Relaxed structures: Fm-3m RbCl(110) on Pm-3m SrTiO3(110)

2 cells of RbCl(110) on 3 of SrTiO3(110), with [001] along [1-11]; the film is strained by +3.1% and +3.1% in the plane and −2.4% along its normal. The learned potential PET-MAD placed the film on the substrate, for up to three pairs of terminations. DFT then relaxed up to 6 Å on each side of the interface, with the rest of the substrate held and the rest of the film rigid, and the same atoms of each slab alone.

The interface (16 Cl, 63 O, 16 Rb, 21 Sr and 21 Ti atoms), relaxed in r2SCAN+rVV10:
137
Lattice="3.902 5.5182 0 -7.804 5.5182 0 0 0 50.4" pbc="T T F"
O -5.85 4.438 7.199
O -1.948 4.438 7.199
O 1.954 4.438 7.199
O 0.002 2.602 8.105
O -3.9 8.12 8.105
O 0.002 8.12 8.105
Ti -1.95 3.034 8.228
Ti 1.952 3.034 8.228
Ti -1.95 8.552 8.228
Sr 0.002 0.075 8.282
Sr -3.901 5.593 8.282
Sr 0.001 5.593 8.282
O -5.852 6.721 9.518
O -1.95 6.721 9.518
O 1.952 6.721 9.518
O -1.952 3.964 9.778
O 1.951 3.964 9.778
O -1.952 9.482 9.778
O -3.902 5.501 11.013
O 0 5.502 11.013
Ti -5.851 5.583 11.005
Ti -1.949 5.583 11.005
Ti 1.953 5.583 11.005
O -3.902 11.02 11.013
Sr -3.901 2.793 11.052
Sr 0.001 2.793 11.052
Sr -3.901 8.312 11.052
O -1.951 1.38 12.398
O -5.853 4.139 12.398
O -1.951 4.139 12.398
O 1.951 4.139 12.398
O -5.853 6.898 12.398
O -1.951 6.898 12.398
Sr 0 0 13.778
O -3.902 2.759 13.778
Ti -1.951 2.759 13.778
O 0 2.759 13.778
Ti 1.951 2.759 13.778
Sr -3.902 5.518 13.778
Sr 0 5.518 13.778
O -3.902 8.277 13.778
Ti -1.951 8.277 13.778
O -1.951 1.38 15.157
O -5.853 4.139 15.157
O -1.951 4.139 15.157
O 1.951 4.139 15.157
O -5.853 6.898 15.157
O -1.951 6.898 15.157
O 0 0 16.537
Sr -3.902 2.759 16.537
Sr 0 2.759 16.537
Ti -5.853 5.518 16.537
O -3.902 5.518 16.537
Ti -1.951 5.518 16.537
O 0 5.518 16.537
Ti 1.951 5.518 16.537
Sr -3.902 8.277 16.537
O -1.951 1.38 17.916
O -5.853 4.139 17.916
O -1.951 4.139 17.916
O 1.951 4.139 17.916
O -5.853 6.898 17.916
O -1.951 6.898 17.916
Sr 0 0 19.296
O -3.902 2.759 19.296
Ti -1.951 2.759 19.296
O 0 2.759 19.296
Ti 1.951 2.759 19.296
Sr -3.902 5.518 19.296
Sr 0 5.518 19.296
O -3.902 8.277 19.296
Ti -1.951 8.277 19.296
O -1.932 4.137 20.637
O 1.947 4.169 20.614
O -1.962 9.658 20.624
O -1.958 1.397 20.743
O -5.859 6.922 20.727
O -1.937 6.911 20.719
Sr 0.012 2.766 22.012
O -3.897 5.457 21.977
Ti -1.978 5.558 22.047
Sr -0.022 8.282 22.009
Ti -5.837 5.547 22.066
O -0.013 5.473 22.08
Ti 1.935 5.521 22.068
Sr -3.901 8.275 22.06
O -3.892 11.007 22.081
O 1.961 3.925 23.248
O -2.01 3.993 23.336
O -1.912 9.463 23.302
O -2.019 6.692 23.548
O 1.94 6.631 23.613
O -5.763 6.665 23.559
O 0.031 2.581 24.675
Ti -1.963 2.833 24.716
Sr -7.735 5.552 24.691
Ti 1.927 2.989 24.846
Sr -0.113 5.487 24.78
O -3.918 8.242 24.835
Ti -1.961 8.424 24.83
Sr -3.927 5.587 24.875
O 0.004 8.026 24.881
O 1.879 4.45 25.86
O -5.781 4.25 25.953
O -1.815 3.892 26.105
Cl -2.136 6.716 27.004
Cl -5.952 7.04 27.085
Rb -3.773 3.149 27.808
Rb -3.985 9.714 27.82
Rb -0.064 3.797 28.478
Cl 1.935 6.466 29.382
Rb -3.929 6.553 29.865
Cl -1.905 9.356 30.037
Cl -1.962 5.153 31.957
Cl -5.864 7.912 31.957
Rb -0.011 7.912 31.957
Rb -3.913 10.671 31.957
Rb -0.011 3.774 34.219
Rb -3.913 6.533 34.219
Cl 1.94 6.533 34.219
Cl -1.962 9.292 34.219
Cl -1.962 5.153 36.482
Cl -5.864 7.912 36.482
Rb -0.011 7.912 36.482
Rb -3.913 10.671 36.482
Rb -0.011 3.774 38.744
Rb -3.913 6.533 38.744
Cl 1.94 6.533 38.744
Cl -1.962 9.292 38.744
Cl -1.961 5.159 41.073
Cl -5.863 7.918 41.073
Rb -0.004 7.919 41.051
Rb -3.906 10.678 41.051
Rb -0.012 3.776 43.175
Rb -3.914 6.536 43.175
Cl 1.941 6.533 43.198
Cl -1.961 9.292 43.198

The strained slab of Fm-3m RbCl(110) alone (16 Cl and 16 Rb atoms), relaxed in r2SCAN+rVV10:
32
Lattice="3.902 5.5182 0 -7.804 5.5182 0 0 0 28.8" pbc="T T F"
Cl -1.974 5.145 6.548
Cl -5.879 7.895 6.548
Rb -0.022 7.906 6.585
Rb -3.929 10.655 6.586
Rb -0.025 3.761 8.69
Rb -3.922 6.526 8.694
Cl 1.929 6.525 8.69
Cl -1.972 9.284 8.692
Cl -1.973 5.142 11.011
Cl -5.875 7.902 11.011
Rb -0.022 7.902 11.011
Rb -3.924 10.661 11.011
Rb -0.022 3.763 13.274
Rb -3.924 6.522 13.274
Cl 1.929 6.522 13.274
Cl -1.973 9.281 13.274
Cl -1.973 5.142 15.536
Cl -5.875 7.902 15.536
Rb -0.022 7.902 15.536
Rb -3.924 10.661 15.536
Rb -0.022 3.763 17.799
Rb -3.924 6.522 17.799
Cl 1.929 6.522 17.799
Cl -1.973 9.281 17.799
Cl -1.971 5.149 20.127
Cl -5.873 7.908 20.127
Rb -0.015 7.908 20.106
Rb -3.917 10.667 20.106
Rb -0.023 3.766 22.229
Rb -3.925 6.525 22.229
Cl 1.93 6.522 22.252
Cl -1.972 9.281 22.252
